Relaxed surfaces of W3C2Au2 (P63/mmc)

Miller indices refer to the conventional cell with roughly a = 2.9 Å, c = 25.2 Å. A slab's termination, or an adsorbate's site, needn't be the most stable one. Unless it was free, the lattice is the bulk crystal's, which may come from another functional.

A (0001) slab (4 Au, 4 C and 6 W atoms), relaxed in r2SCAN:
14
Lattice="2.9237 0 0 -1.4619 2.532 0 0 0 37.2781" pbc="T T F"
Au 0 1.688 7.326
W 0 0 9.597
C 0 1.688 10.969
W 0 0 12.392
C 0 1.688 13.832
W 0 0 15.188
Au 0 1.688 17.437
Au 1.462 0.844 19.841
W 0 0 22.09
C 1.462 0.844 23.446
W 0 0 24.886
C 1.462 0.844 26.309
W 0 0 27.682
Au 1.462 0.844 29.952
